Relaxed structures from a DFT study of W on Os's site at the I2 stacking fault on (0001) in Os (P63/mmc)

They can include metastable forms and reference structures, such as a clean host or a free molecule. Learned potentials proposed many of the starting structures, and made any amorphous part.

A guest at one site (Os143W), relaxed in r2SCAN:
144
Lattice="8.2144 -4.7426 0 0 9.4852 0 -1.3691 -0.7904 25.9871" pbc="T T T"
Os 6.845 -3.952 2.113
Os 2.737 -1.582 2.113
Os 5.476 -1.581 2.113
Os 1.368 0.79 2.118
Os 4.106 0.791 2.113
Os 6.844 0.79 2.114
Os -0.002 3.161 2.113
Os 2.738 3.161 2.113
Os 5.475 3.161 2.112
Os 1.368 5.533 2.113
Os 4.106 5.532 2.114
Os 0 7.904 2.113
Os 4.107 -2.373 4.273
Os 6.844 -2.371 4.276
Os 0 0 4.273
Os 2.737 0 4.273
Os 5.477 -0.001 4.272
Os 1.368 2.37 4.273
Os 4.107 2.371 4.275
Os 6.843 2.37 4.273
Os -0.001 4.743 4.273
Os 2.738 4.743 4.272
Os 5.474 4.742 4.273
Os 1.368 7.113 4.276
Os 6.844 -3.947 6.436
Os 2.736 -1.584 6.436
Os 5.477 -1.581 6.443
Os 1.369 0.791 6.448
Os 4.109 0.795 6.437
Os 6.846 0.79 6.441
Os -0.004 3.161 6.436
Os 2.743 3.161 6.437
Os 5.476 3.162 6.443
Os 1.369 5.533 6.443
Os 4.107 5.533 6.441
Os 0.003 7.901 6.436
Os 4.108 -2.371 8.58
Os 6.85 -2.373 8.587
Os -0.001 -0.001 8.578
Os 2.742 -0.001 8.58
Os 5.477 0.001 8.58
Os 1.37 2.375 8.58
Os 4.105 2.37 8.586
Os 6.847 2.372 8.58
Os 0.001 4.743 8.58
Os 2.739 4.743 8.58
Os 5.478 4.744 8.58
Os 1.37 7.118 8.587
Os 6.826 -3.957 10.747
Os 2.746 -1.595 10.747
Os 5.469 -1.58 10.744
Os 4.12 0.784 10.748
Os 6.84 0.788 10.745
Os -0.009 3.176 10.747
Os 2.739 3.176 10.748
Os 5.477 3.162 10.745
Os 1.366 5.526 10.744
Os 4.103 5.529 10.745
Os -0.014 7.89 10.747
W 1.364 0.788 10.76
Os 5.493 -3.152 13.003
Os 1.375 -0.805 13.01
Os 4.108 -0.787 13.001
Os 6.849 -0.801 13.002
Os -0.01 1.593 13.01
Os 2.754 1.59 13.01
Os 5.468 1.591 13.002
Os 4.112 3.94 13.002
Os 1.372 3.951 13.001
Os 6.851 3.955 13.003
Os 0.017 6.333 13.003
Os 2.73 6.332 13.002
Os 4.105 -2.373 15.164
Os 6.842 -2.371 15.17
Os 0 0 15.166
Os 2.737 0 15.167
Os 5.476 0.001 15.164
Os 1.368 2.371 15.167
Os 4.108 2.371 15.17
Os 6.846 2.369 15.164
Os -0.003 4.741 15.164
Os 2.739 4.742 15.164
Os 5.475 4.744 15.164
Os 1.368 7.111 15.17
Os 5.475 -3.162 17.304
Os 1.368 -0.79 17.306
Os 4.107 -0.79 17.301
Os 6.844 -0.79 17.304
Os 0 1.58 17.306
Os 2.737 1.58 17.307
Os 5.477 1.581 17.304
Os 1.369 3.952 17.301
Os 4.107 3.953 17.304
Os 6.846 3.952 17.301
Os -0.001 6.322 17.304
Os 2.738 6.322 17.304
Os 4.108 -2.37 19.472
Os 6.846 -2.371 19.472
Os 0 0 19.473
Os 2.74 0 19.472
Os 5.477 0 19.474
Os 1.37 2.373 19.472
Os 4.108 2.372 19.472
Os 6.847 2.372 19.473
Os 0.001 4.743 19.472
Os 2.739 4.743 19.474
Os 5.478 4.743 19.473
Os 1.37 7.114 19.472
Os 5.477 -3.161 21.632
Os 1.37 -0.79 21.632
Os 4.108 -0.79 21.631
Os 6.846 -0.79 21.631
Os 0.001 1.581 21.632
Os 2.739 1.581 21.633
Os 5.477 1.581 21.631
Os 1.37 3.953 21.631
Os 4.108 3.953 21.631
Os 6.846 3.953 21.632
Os 0.001 6.324 21.632
Os 2.739 6.324 21.631
Os 4.107 -2.371 23.786
Os 6.845 -2.371 23.785
Os 0 0 23.786
Os 2.738 0 23.786
Os 5.476 0 23.788
Os 1.369 2.371 23.786
Os 4.107 2.371 23.786
Os 6.846 2.371 23.786
Os 0 4.743 23.786
Os 2.738 4.742 23.788
Os 5.476 4.743 23.786
Os 1.369 7.114 23.785
Os 5.477 -3.162 25.947
Os 1.368 -0.791 25.946
Os 4.107 -0.79 25.946
Os 6.845 -0.791 25.946
Os 0 1.58 25.946
Os 2.737 1.58 25.947
Os 5.477 1.581 25.946
Os 1.369 3.952 25.946
Os 4.107 3.952 25.946
Os 6.846 3.952 25.946
Os 0 6.324 25.947
Os 2.738 6.323 25.946

A guest at one site (Os143W), relaxed in r2SCAN:
144
Lattice="8.2144 -4.7426 0 0 9.4852 0 -1.3691 -0.7904 25.9871" pbc="T T T"
Os 6.845 -3.953 2.115
Os 2.737 -1.581 2.113
Os 5.475 -1.581 2.111
Os 1.368 0.79 2.115
Os 4.107 0.79 2.112
Os 6.844 0.79 2.111
Os -0.001 3.161 2.113
Os 2.738 3.161 2.112
Os 5.476 3.162 2.113
Os 1.368 5.532 2.111
Os 4.106 5.533 2.111
Os -0.001 7.904 2.115
Os 4.106 -2.372 4.273
Os 6.848 -2.366 4.267
Os -0.001 -0.001 4.284
Os 2.741 -0.006 4.267
Os 5.475 0 4.272
Os 1.365 2.377 4.267
Os 4.107 2.371 4.273
Os 6.838 2.371 4.268
Os -0.001 4.742 4.273
Os 2.737 4.742 4.272
Os 5.472 4.736 4.268
Os 1.375 7.113 4.267
Os 6.84 -3.948 6.438
Os 2.735 -1.579 6.444
Os 5.476 -1.582 6.442
Os 1.375 0.794 6.437
Os 4.106 0.792 6.442
Os 6.847 0.791 6.442
Os 0 3.159 6.444
Os 2.739 3.16 6.442
Os 5.48 3.164 6.444
Os 1.368 5.533 6.442
Os 4.108 5.534 6.442
Os 0.001 7.898 6.438
Os 4.107 -2.37 8.583
Os 6.849 -2.36 8.586
W 0.001 0 8.594
Os 2.747 -0.007 8.586
Os 5.477 0.001 8.585
Os 1.368 2.382 8.586
Os 4.109 2.372 8.583
Os 6.837 2.369 8.586
Os 0.001 4.742 8.583
Os 2.739 4.743 8.585
Os 5.47 4.736 8.586
Os 1.38 7.111 8.586
Os 2.729 -1.582 10.747
Os 5.47 -1.588 10.746
Os 4.099 0.795 10.746
Os 6.848 0.788 10.746
Os -0.005 3.154 10.747
Os 2.738 3.153 10.746
Os 5.477 3.162 10.748
Os 1.359 5.531 10.746
Os 4.107 5.537 10.746
Os 6.825 -3.945 10.761
Os 1.381 0.797 10.764
Os -0.004 7.884 10.761
Os 5.475 -3.156 13.004
Os 1.368 -0.785 13.001
Os 4.115 -0.785 13.007
Os 6.846 -0.787 13.005
Os 0.004 1.578 13.001
Os 2.745 1.585 13.002
Os 5.483 1.58 13.007
Os 1.378 3.956 13.007
Os 4.109 3.958 13.007
Os 6.854 3.957 13.002
Os 0.004 6.319 13.004
Os 2.741 6.322 13.005
Os 4.106 -2.371 15.163
Os 6.844 -2.373 15.165
Os -0.001 -0.001 15.164
Os 2.737 -0.001 15.165
Os 5.475 -0.001 15.163
Os 1.368 2.371 15.165
Os 4.107 2.371 15.163
Os 6.845 2.371 15.165
Os -0.001 4.741 15.163
Os 2.737 4.742 15.163
Os 5.475 4.742 15.165
Os 1.367 7.113 15.165
Os 5.476 -3.162 17.303
Os 1.369 -0.791 17.304
Os 4.107 -0.79 17.305
Os 6.844 -0.791 17.304
Os -0.001 1.581 17.304
Os 2.738 1.581 17.302
Os 5.476 1.581 17.304
Os 1.37 3.952 17.305
Os 4.107 3.952 17.304
Os 6.845 3.952 17.303
Os 0 6.323 17.303
Os 2.737 6.323 17.304
Os 4.108 -2.371 19.471
Os 6.846 -2.372 19.472
Os 0.001 0 19.472
Os 2.739 0.001 19.471
Os 5.477 0 19.47
Os 1.37 2.371 19.471
Os 4.109 2.372 19.472
Os 6.847 2.372 19.473
Os 0.001 4.743 19.471
Os 2.739 4.743 19.47
Os 5.477 4.744 19.473
Os 1.369 7.115 19.472
Os 5.477 -3.16 21.63
Os 1.37 -0.79 21.63
Os 4.108 -0.79 21.631
Os 6.846 -0.79 21.63
Os 0.001 1.582 21.63
Os 2.74 1.582 21.63
Os 5.477 1.581 21.63
Os 1.37 3.953 21.631
Os 4.108 3.952 21.63
Os 6.846 3.953 21.631
Os 0.002 6.323 21.63
Os 2.739 6.324 21.63
Os 4.107 -2.371 23.785
Os 6.845 -2.372 23.786
Os 0 0 23.785
Os 2.738 0.001 23.785
Os 5.477 0 23.785
Os 1.37 2.371 23.785
Os 4.108 2.372 23.786
Os 6.846 2.372 23.785
Os 0 4.742 23.785
Os 2.738 4.743 23.785
Os 5.477 4.743 23.785
Os 1.369 7.114 23.786
Os 5.477 -3.161 25.945
Os 1.369 -0.791 25.945
Os 4.107 -0.79 25.946
Os 6.845 -0.791 25.944
Os -0.001 1.581 25.945
Os 2.738 1.581 25.944
Os 5.476 1.581 25.945
Os 1.369 3.952 25.946
Os 4.107 3.951 25.945
Os 6.845 3.952 25.95
Os 0.001 6.324 25.945
Os 2.738 6.323 25.944

A guest at one site (Os143W), relaxed in r2SCAN:
144
Lattice="8.2144 -4.7426 0 0 9.4852 0 -1.3691 -0.7904 25.9871" pbc="T T T"
Os 6.842 -3.947 2.108
Os 2.734 -1.586 2.108
Os 5.475 -1.581 2.112
Os 1.368 0.79 2.124
Os 4.109 0.795 2.108
Os 6.844 0.79 2.112
Os -0.007 3.161 2.108
Os 2.743 3.161 2.108
Os 5.476 3.161 2.112
Os 1.368 5.532 2.112
Os 4.106 5.532 2.112
Os 0.002 7.899 2.108
Os 4.107 -2.37 4.273
Os 6.846 -2.372 4.275
Os -0.008 -0.005 4.266
Os 2.745 -0.005 4.267
Os 5.473 -0.002 4.273
Os 1.368 2.379 4.267
Os 4.105 2.37 4.275
Os 6.844 2.374 4.273
Os 0.001 4.742 4.273
Os 2.735 4.741 4.273
Os 5.477 4.74 4.273
Os 1.369 7.115 4.275
Os 6.837 -3.944 6.444
Os 2.736 -1.593 6.444
Os 5.477 -1.581 6.445
W 1.37 0.791 6.448
Os 4.116 0.798 6.444
Os 6.846 0.791 6.446
Os -0.011 3.166 6.444
Os 2.749 3.166 6.444
Os 5.476 3.162 6.445
Os 1.369 5.534 6.445
Os 4.108 5.533 6.446
Os 0.003 7.894 6.444
Os 4.109 -2.369 8.587
Os 6.849 -2.372 8.587
Os -0.006 -0.004 8.593
Os 2.746 -0.004 8.592
Os 5.476 -0.001 8.587
Os 1.37 2.38 8.592
Os 4.106 2.371 8.587
Os 6.846 2.374 8.587
Os 0.003 4.743 8.587
Os 2.737 4.743 8.587
Os 5.479 4.742 8.587
Os 1.37 7.118 8.587
Os 5.472 -1.583 10.747
Os 1.365 0.788 10.728
Os 5.472 3.159 10.748
Os 1.365 5.531 10.747
Os 6.836 -3.951 10.758
Os 2.734 -1.59 10.758
Os 4.109 0.791 10.758
Os 6.841 0.788 10.75
Os -0.01 3.163 10.758
Os 2.74 3.163 10.758
Os 4.103 5.531 10.75
Os -0.004 7.895 10.758
Os 5.481 -3.161 13.002
Os 1.373 -0.789 13.005
Os 4.11 -0.787 13.002
Os 6.852 -0.788 13.002
Os 0.003 1.583 13.005
Os 2.743 1.584 13.005
Os 5.479 1.581 13.001
Os 1.373 3.953 13.002
Os 4.109 3.954 13.001
Os 6.852 3.956 13.003
Os 0.004 6.327 13.002
Os 2.744 6.327 13.002
Os 4.106 -2.372 15.164
Os 6.844 -2.372 15.164
Os -0.001 0 15.164
Os 2.736 0 15.163
Os 5.476 0 15.164
Os 1.368 2.37 15.163
Os 4.106 2.371 15.163
Os 6.844 2.37 15.164
Os -0.001 4.742 15.164
Os 2.737 4.742 15.164
Os 5.475 4.742 15.164
Os 1.368 7.113 15.164
Os 5.476 -3.162 17.303
Os 1.369 -0.791 17.303
Os 4.107 -0.791 17.303
Os 6.844 -0.79 17.303
Os -0.001 1.581 17.303
Os 2.738 1.581 17.304
Os 5.476 1.58 17.303
Os 1.369 3.952 17.303
Os 4.107 3.952 17.303
Os 6.845 3.952 17.303
Os -0.001 6.323 17.303
Os 2.738 6.323 17.303
Os 4.108 -2.371 19.47
Os 6.846 -2.371 19.47
Os 0.001 0.001 19.472
Os 2.739 0.001 19.47
Os 5.477 0 19.471
Os 1.37 2.371 19.47
Os 4.108 2.372 19.47
Os 6.847 2.372 19.471
Os 0.001 4.743 19.47
Os 2.739 4.743 19.471
Os 5.477 4.744 19.471
Os 1.37 7.114 19.47
Os 5.477 -3.161 21.63
Os 1.37 -0.79 21.63
Os 4.108 -0.79 21.629
Os 6.846 -0.79 21.629
Os 0.001 1.581 21.63
Os 2.739 1.582 21.63
Os 5.477 1.581 21.629
Os 1.37 3.953 21.629
Os 4.108 3.953 21.629
Os 6.846 3.953 21.629
Os 0.001 6.324 21.63
Os 2.739 6.324 21.629
Os 4.107 -2.371 23.784
Os 6.845 -2.372 23.784
Os 0 0 23.787
Os 2.738 0.001 23.784
Os 5.476 0 23.785
Os 1.37 2.371 23.784
Os 4.107 2.371 23.784
Os 6.847 2.371 23.784
Os 0 4.742 23.784
Os 2.738 4.743 23.785
Os 5.477 4.744 23.784
Os 1.368 7.114 23.784
Os 5.476 -3.162 25.945
Os 1.369 -0.79 25.946
Os 4.108 -0.791 25.943
Os 6.845 -0.79 25.943
Os 0 1.581 25.946
Os 2.738 1.581 25.945
Os 5.476 1.581 25.943
Os 1.369 3.952 25.943
Os 4.107 3.952 25.943
Os 6.846 3.952 25.946
Os 0 6.323 25.945
Os 2.739 6.323 25.943

A guest at one site (Os143W), relaxed in r2SCAN:
144
Lattice="8.2144 -4.7426 0 0 9.4852 0 -1.3691 -0.7904 25.9871" pbc="T T T"
Os 6.835 -3.946 2.116
Os 2.736 -1.594 2.116
Os 5.476 -1.582 2.115
W 1.369 0.79 2.116
Os 4.115 0.797 2.116
Os 6.844 0.79 2.115
Os -0.012 3.166 2.116
Os 2.748 3.166 2.116
Os 5.475 3.161 2.115
Os 1.368 5.533 2.115
Os 4.106 5.532 2.115
Os 0.001 7.892 2.116
Os 4.107 -2.37 4.279
Os 6.846 -2.373 4.276
Os -0.008 -0.004 4.284
Os 2.744 -0.005 4.283
Os 5.474 -0.002 4.279
Os 1.368 2.378 4.283
Os 4.104 2.37 4.276
Os 6.844 2.373 4.279
Os 0.001 4.742 4.279
Os 2.735 4.742 4.279
Os 5.477 4.74 4.279
Os 1.368 7.116 4.276
Os 5.476 -1.581 6.448
Os 1.37 0.791 6.437
Os 6.846 0.791 6.449
Os 5.477 3.162 6.448
Os 1.369 5.533 6.448
Os 4.107 5.533 6.449
Os 6.843 -3.947 6.452
Os 2.735 -1.585 6.452
Os 4.11 0.796 6.452
Os -0.005 3.161 6.452
Os 2.744 3.161 6.452
Os 0.004 7.9 6.452
Os 4.109 -2.371 8.588
Os 6.847 -2.371 8.587
Os 0.002 0.001 8.586
Os 2.738 0.001 8.587
Os 5.478 0 8.588
Os 1.37 2.371 8.587
Os 4.108 2.372 8.588
Os 6.846 2.372 8.588
Os 0.001 4.744 8.588
Os 2.739 4.744 8.588
Os 5.477 4.743 8.588
Os 1.37 7.115 8.587
Os 6.841 -3.955 10.749
Os 2.734 -1.584 10.75
Os 5.47 -1.582 10.749
Os 1.364 0.788 10.741
Os 4.103 0.787 10.749
Os 6.841 0.788 10.747
Os -0.005 3.16 10.75
Os 2.733 3.16 10.749
Os 5.474 3.16 10.75
Os 1.365 5.528 10.749
Os 4.103 5.53 10.747
Os -0.004 7.902 10.749
Os 5.482 -3.158 13.003
Os 1.375 -0.79 13.003
Os 4.111 -0.789 13
Os 6.85 -0.789 13.001
Os 0.003 1.586 13.003
Os 2.743 1.584 13.003
Os 5.479 1.585 13.001
Os 1.372 3.955 13
Os 4.112 3.953 13.001
Os 6.849 3.954 13.001
Os 0.006 6.326 13.003
Os 2.742 6.327 13.001
Os 4.106 -2.372 15.162
Os 6.844 -2.372 15.162
Os -0.001 0 15.162
Os 2.737 0 15.162
Os 5.475 -0.001 15.162
Os 1.368 2.37 15.162
Os 4.106 2.371 15.161
Os 6.845 2.371 15.162
Os -0.001 4.742 15.162
Os 2.737 4.742 15.162
Os 5.475 4.743 15.162
Os 1.368 7.113 15.162
Os 5.476 -3.162 17.301
Os 1.368 -0.791 17.301
Os 4.107 -0.79 17.301
Os 6.845 -0.79 17.301
Os -0.001 1.58 17.301
Os 2.738 1.581 17.302
Os 5.476 1.581 17.301
Os 1.369 3.952 17.301
Os 4.107 3.952 17.301
Os 6.846 3.952 17.3
Os 0 6.324 17.301
Os 2.738 6.323 17.301
Os 4.108 -2.371 19.468
Os 6.845 -2.371 19.468
Os 0.001 0.001 19.473
Os 2.739 0.002 19.469
Os 5.477 0.001 19.469
Os 1.371 2.371 19.469
Os 4.108 2.372 19.467
Os 6.848 2.372 19.469
Os 0.001 4.743 19.468
Os 2.739 4.743 19.469
Os 5.478 4.744 19.469
Os 1.369 7.114 19.468
Os 5.477 -3.161 21.629
Os 1.37 -0.79 21.629
Os 4.109 -0.79 21.627
Os 6.846 -0.789 21.627
Os 0.001 1.581 21.629
Os 2.739 1.582 21.628
Os 5.477 1.581 21.627
Os 1.37 3.953 21.627
Os 4.108 3.953 21.627
Os 6.847 3.953 21.629
Os 0.001 6.323 21.629
Os 2.739 6.323 21.627
Os 4.107 -2.371 23.783
Os 6.839 -2.372 23.778
Os 0.001 0 23.794
Os 2.741 0.006 23.779
Os 5.476 0 23.784
Os 1.375 2.37 23.779
Os 4.107 2.371 23.783
Os 6.85 2.366 23.779
Os 0 4.743 23.783
Os 2.738 4.743 23.784
Os 5.474 4.749 23.779
Os 1.365 7.109 23.778
Os 2.739 -3.16 25.944
Os 5.478 -3.163 25.947
Os 1.376 -0.795 25.939
Os 4.106 -0.792 25.944
Os 0 1.589 25.939
Os 2.736 1.58 25.947
Os 5.476 1.583 25.944
Os 6.838 3.948 25.938
Os -1.367 3.952 25.944
Os 1.367 3.952 25.944
Os 4.109 3.95 25.944
Os 0 6.325 25.947

A guest at one site (Os143W), relaxed in r2SCAN:
144
Lattice="8.2144 -4.7426 0 0 9.4852 0 -1.3691 -0.7904 25.9871" pbc="T T T"
Os 6.837 -3.948 2.124
Os 2.736 -1.581 2.116
Os 5.475 -1.583 2.119
Os 1.375 0.794 2.125
Os 4.105 0.792 2.119
Os 6.847 0.791 2.119
Os -0.001 3.16 2.116
Os 2.738 3.159 2.119
Os 5.477 3.162 2.116
Os 1.366 5.533 2.119
Os 4.108 5.534 2.119
Os -0.001 7.895 2.124
Os 4.106 -2.372 4.279
Os 6.848 -2.366 4.284
Os -0.001 -0.001 4.267
Os 2.74 -0.006 4.284
Os 5.475 0 4.279
Os 1.365 2.376 4.284
Os 4.106 2.371 4.279
Os 6.838 2.371 4.284
Os -0.001 4.742 4.279
Os 2.737 4.742 4.279
Os 5.473 4.736 4.284
Os 1.375 7.114 4.284
Os 6.846 -3.952 6.447
Os 2.738 -1.581 6.447
Os 5.476 -1.58 6.448
Os 1.369 0.79 6.447
Os 4.108 0.791 6.448
Os 6.845 0.79 6.448
Os 0 3.162 6.447
Os 2.739 3.163 6.448
Os 5.477 3.162 6.447
Os 1.37 5.532 6.448
Os 4.107 5.533 6.448
Os 0.001 7.905 6.447
Os 4.108 -2.371 8.587
Os 6.847 -2.37 8.587
Os 0.001 0 8.584
Os 2.739 0 8.587
Os 5.477 0.001 8.586
Os 1.369 2.372 8.587
Os 4.109 2.372 8.587
Os 6.845 2.372 8.587
Os 0.001 4.743 8.587
Os 2.739 4.743 8.586
Os 5.477 4.742 8.587
Os 1.371 7.115 8.587
Os 6.84 -3.953 10.747
Os 2.733 -1.583 10.747
Os 5.472 -1.584 10.747
Os 1.365 0.788 10.748
Os 4.103 0.789 10.747
Os 6.842 0.788 10.748
Os -0.005 3.158 10.747
Os 2.734 3.159 10.747
Os 5.472 3.16 10.747
Os 1.364 5.531 10.747
Os 4.103 5.531 10.748
Os -0.004 7.9 10.747
Os 5.48 -3.158 13
Os 1.373 -0.789 13
Os 4.112 -0.788 13.001
Os 6.849 -0.787 13
Os 0.003 1.583 13
Os 2.742 1.583 12.999
Os 5.48 1.583 13
Os 1.374 3.955 13.001
Os 4.111 3.955 13
Os 6.85 3.955 13.003
Os 0.005 6.325 13
Os 2.743 6.325 13
Os 4.106 -2.372 15.161
Os 6.844 -2.372 15.161
Os -0.001 -0.001 15.161
Os 2.737 0 15.161
Os 5.475 -0.001 15.16
Os 1.368 2.37 15.161
Os 4.106 2.371 15.161
Os 6.844 2.371 15.16
Os -0.001 4.742 15.161
Os 2.737 4.742 15.16
Os 5.476 4.742 15.16
Os 1.368 7.113 15.161
Os 5.476 -3.162 17.3
Os 1.369 -0.792 17.3
Os 4.107 -0.79 17.3
Os 6.845 -0.791 17.3
Os -0.001 1.581 17.3
Os 2.738 1.581 17.3
Os 5.475 1.581 17.3
Os 1.369 3.952 17.3
Os 4.107 3.951 17.3
Os 6.845 3.952 17.304
Os 0 6.323 17.3
Os 2.738 6.323 17.3
Os 4.108 -2.37 19.467
Os 6.846 -2.371 19.469
Os 0.001 0 19.47
Os 2.739 0.001 19.467
Os 5.477 0 19.467
Os 1.37 2.372 19.467
Os 4.109 2.372 19.468
Os 6.846 2.372 19.469
Os 0.001 4.742 19.467
Os 2.739 4.743 19.467
Os 5.477 4.743 19.469
Os 1.369 7.115 19.469
Os 5.48 -3.156 21.623
Os 1.373 -0.795 21.623
Os 4.108 -0.79 21.627
Os 6.846 -0.79 21.628
Os -0.002 1.587 21.623
Os 2.739 1.581 21.628
Os 5.471 1.581 21.623
Os 4.105 3.948 21.623
Os 1.37 3.953 21.627
Os 6.846 3.953 21.639
Os 0.007 6.324 21.623
Os 2.739 6.324 21.628
Os 4.107 -2.373 23.784
Os 6.845 -2.373 23.786
Os 0.007 0.004 23.777
Os 2.736 0.002 23.784
Os 5.478 0.001 23.784
Os 1.37 2.369 23.784
Os 4.109 2.373 23.786
Os 6.846 2.364 23.778
Os -0.002 4.743 23.784
Os 2.74 4.744 23.784
Os 5.47 4.747 23.778
Os 1.367 7.115 23.786
Os 5.478 -3.15 25.947
Os 1.378 -0.798 25.947
Os 4.107 -0.79 25.947
Os 6.846 -0.791 25.947
Os -0.002 1.592 25.947
Os 2.738 1.581 25.947
Os 5.466 1.577 25.947
Os 4.098 3.945 25.947
Os 1.369 3.952 25.947
W 6.845 3.952 25.949
Os 0.011 6.319 25.947
Os 2.738 6.324 25.947
